Relaxed structures: R-3m KPrS2(10-14) on F-43m ZnTe(100)

2 cells of KPrS2(10-14) on 4 of ZnTe(100), with [20-2-1] along [01-1]; the film is strained by +2.3% and −1.8% in the plane and +0.2% along its normal. The learned potential PET-MAD placed the film on the substrate, for up to three pairs of terminations. DFT then relaxed up to 6 Å on each side of the interface, with the rest of the substrate held and the rest of the film rigid, and the same atoms of each slab alone.

The interface (12 K, 12 Pr, 24 S, 24 Te and 24 Zn atoms), relaxed in r2SCAN+rVV10:
96
Lattice="0 8.606 0 -8.606 0 0 0 0 48" pbc="T T F"
Zn -0.003 0.005 7.018
Zn -4.306 4.308 7.018
Te -4.299 1.874 7.062
Te -8.604 2.439 7.065
Te -8.602 6.177 7.062
Te -4.301 6.742 7.065
Zn -6.45 2.152 8.655
Zn -2.15 2.154 8.657
Zn -6.452 6.457 8.657
Zn -2.147 6.455 8.655
Te -6.468 0.002 10.192
Te -2.138 0 10.192
Te -6.441 4.303 10.192
Te -2.165 4.304 10.192
Zn -4.303 0 11.717
Zn 0 0 11.717
Zn -4.303 4.303 11.717
Zn 0 4.303 11.717
Te -4.303 2.151 13.238
Te 0 2.151 13.238
Te -4.303 6.455 13.238
Te 0 6.455 13.238
Zn -6.455 2.151 14.76
Zn -2.151 2.151 14.76
Zn -6.455 6.455 14.76
Zn -2.151 6.455 14.76
Te -6.455 0 16.281
Te -2.151 0 16.281
Te -6.455 4.303 16.281
Te -2.151 4.303 16.281
Zn -4.303 0 17.802
Zn 0 0 17.802
Zn -4.303 4.303 17.802
Zn 0 4.303 17.802
Te -4.304 2.138 19.301
Te -0.001 2.15 19.333
Te -4.305 6.474 19.34
Te -0.001 6.462 19.313
Zn -6.426 2.148 20.837
Zn -2.181 2.148 20.838
Zn -6.485 6.387 20.847
Zn -2.123 6.388 20.845
Te -6.643 0.009 22.423
Te -1.966 0.009 22.423
Te -6.26 4.284 22.375
Te -2.348 4.285 22.374
Zn -0.001 3.826 23.251
Zn -4.304 8.272 23.346
S -0.002 2.997 25.438
Pr -6.476 1.079 25.633
Pr -2.134 1.079 25.633
S -4.305 2.813 25.606
K -6.397 5.351 25.602
K -2.212 5.352 25.602
S -4.305 7.691 25.667
S -0.002 7.718 25.854
S -6.457 0.969 28.475
S -2.154 0.969 28.475
K -0.002 3.373 28.643
Pr -0.002 7.646 28.622
K -4.305 3.335 28.662
Pr -4.305 7.658 28.661
S -6.431 5.725 28.802
S -2.18 5.725 28.802
S -4.305 7.609 31.515
S -0.002 7.609 31.515
K -6.457 1.381 31.674
K -2.154 1.381 31.674
Pr -6.457 5.684 31.674
Pr -2.154 5.684 31.674
S -4.305 3.76 31.832
S -0.002 3.76 31.832
S -6.457 5.627 34.553
S -2.154 5.627 34.553
Pr -4.305 3.703 34.712
Pr -0.002 3.703 34.712
K -4.305 8.006 34.712
K -0.002 8.006 34.712
S -6.457 1.779 34.87
S -2.154 1.779 34.87
S -4.311 3.619 37.625
S -0.008 3.619 37.625
Pr -6.459 1.695 37.789
Pr -2.156 1.695 37.789
K -6.459 5.958 37.778
K -2.156 5.958 37.778
S -4.307 8.318 37.899
S -0.004 8.318 37.899
S -6.458 1.538 40.648
S -2.155 1.538 40.648
Pr -4.306 8.149 40.698
Pr -0.003 8.149 40.698
K -4.304 3.96 40.884
K -0.001 3.96 40.884
S -6.456 6.347 40.951
S -2.153 6.347 40.951

The strained slab of R-3m KPrS2(10-14) alone (12 K, 12 Pr and 24 S atoms), relaxed in r2SCAN+rVV10:
48
Lattice="0 8.606 0 -8.606 0 0 0 0 28.8" pbc="T T F"
S -4.307 2.91 6.686
S -0.004 2.91 6.686
K -6.459 5.324 6.69
K -2.155 5.325 6.69
Pr -6.459 1.116 6.993
Pr -2.156 1.116 6.993
S -4.307 7.745 6.971
S -0.004 7.745 6.971
S -6.459 0.942 9.74
S -2.156 0.942 9.74
K -4.307 3.332 9.845
K -0.004 3.332 9.844
Pr -4.307 7.573 9.82
Pr -0.004 7.573 9.82
S -6.459 5.675 9.984
S -2.156 5.675 9.984
S -4.307 7.535 12.717
S -0.004 7.535 12.717
K -6.458 1.308 12.875
K -2.155 1.308 12.875
Pr -6.458 5.611 12.875
Pr -2.155 5.611 12.875
S -4.307 3.687 13.034
S -0.004 3.687 13.034
S -6.458 5.554 15.755
S -2.155 5.554 15.755
Pr -4.307 3.629 15.913
Pr -0.004 3.629 15.913
K -4.307 7.932 15.913
K -0.004 7.932 15.913
S -6.458 1.706 16.072
S -2.155 1.706 16.072
S -4.312 3.546 18.826
S -0.009 3.546 18.826
Pr -6.46 1.622 18.99
Pr -2.157 1.622 18.99
K -6.46 5.885 18.979
K -2.157 5.885 18.979
S -4.308 8.245 19.1
S -0.005 8.245 19.1
S -6.46 1.464 21.849
S -2.157 1.464 21.849
Pr -4.307 8.075 21.899
Pr -0.004 8.075 21.899
K -4.305 3.886 22.085
K -0.002 3.886 22.085
S -6.458 6.274 22.152
S -2.155 6.274 22.152

The interface (12 K, 12 Pr, 24 S, 24 Te and 24 Zn atoms), relaxed in r2SCAN+rVV10:
96
Lattice="0 8.606 0 -8.606 0 0 0 0 50.4" pbc="T T F"
Te -4.298 2.135 6.634
Te -8.601 6.438 6.634
Zn -5.872 2.158 8.561
Zn -2.727 2.161 8.566
Zn -7.03 6.464 8.566
Zn -1.569 6.461 8.561
Te -6.455 0.009 9.957
Te -2.15 0.004 9.955
Te -6.453 4.307 9.955
Te -2.152 4.312 9.957
Zn 0 0.021 11.495
Zn -8.605 4.281 11.492
Zn -4.303 4.324 11.495
Zn -4.302 8.584 11.492
Te -4.303 2.151 13.007
Te 0 2.151 13.007
Te -4.303 6.455 13.007
Te 0 6.455 13.007
Zn -6.455 2.151 14.528
Zn -2.151 2.151 14.528
Zn -6.455 6.455 14.528
Zn -2.151 6.455 14.528
Te -6.455 0 16.049
Te -2.151 0 16.049
Te -6.455 4.303 16.049
Te -2.151 4.303 16.049
Zn -4.303 0 17.571
Zn 0 0 17.571
Zn -4.303 4.303 17.571
Zn 0 4.303 17.571
Te -4.303 2.151 19.092
Te 0 2.151 19.092
Te -4.303 6.455 19.092
Te 0 6.455 19.092
Zn -6.433 2.149 20.607
Zn -2.175 2.148 20.623
Zn -6.47 6.451 20.599
Zn -2.134 6.451 20.619
Te -6.46 4.306 22.134
Te -6.459 8.597 22.134
Te -2.158 4.303 22.171
Te -2.159 8.599 22.17
Zn -8.596 0.561 23.565
Zn -8.596 3.729 23.566
Zn -4.33 4.864 23.56
Zn -4.33 8.036 23.561
Te -8.498 2.144 25.493
Te -4.34 6.45 25.5
K -2.08 2.139 28.316
S -8.251 4.317 28.276
K -2.031 6.441 28.288
S -8.251 8.565 28.272
S -4.463 0.019 28.533
Pr -6.452 2.137 28.511
S -4.463 4.257 28.531
Pr -6.42 6.441 28.476
S -6.3 2.137 31.279
S -6.279 6.441 31.26
Pr -4.332 4.289 31.376
K -0.068 4.297 31.41
Pr -4.332 8.592 31.376
K -0.069 8.583 31.408
S -2.427 6.44 31.548
S -2.423 2.138 31.553
S -4.316 4.289 34.269
S -4.316 8.592 34.269
K -6.695 2.138 34.427
Pr -2.392 2.138 34.427
K -6.695 6.441 34.427
Pr -2.392 6.441 34.427
S -0.468 4.289 34.586
S -0.468 8.592 34.586
S -2.334 2.138 37.307
S -2.334 6.441 37.307
K -4.713 4.289 37.465
Pr -0.41 4.289 37.465
K -4.713 8.592 37.465
Pr -0.41 8.592 37.465
S -7.092 2.138 37.624
S -7.092 6.441 37.624
S -0.327 4.295 40.378
S -0.327 8.598 40.378
Pr -7.008 2.14 40.542
K -2.665 2.14 40.531
Pr -7.008 6.443 40.542
K -2.665 6.443 40.531
S -5.025 4.291 40.652
S -5.025 8.594 40.652
S -6.851 2.139 43.401
S -6.851 6.442 43.401
Pr -4.856 4.289 43.452
Pr -4.856 8.592 43.452
K -0.667 4.288 43.637
K -0.667 8.591 43.637
S -3.054 2.137 43.704
S -3.054 6.44 43.704
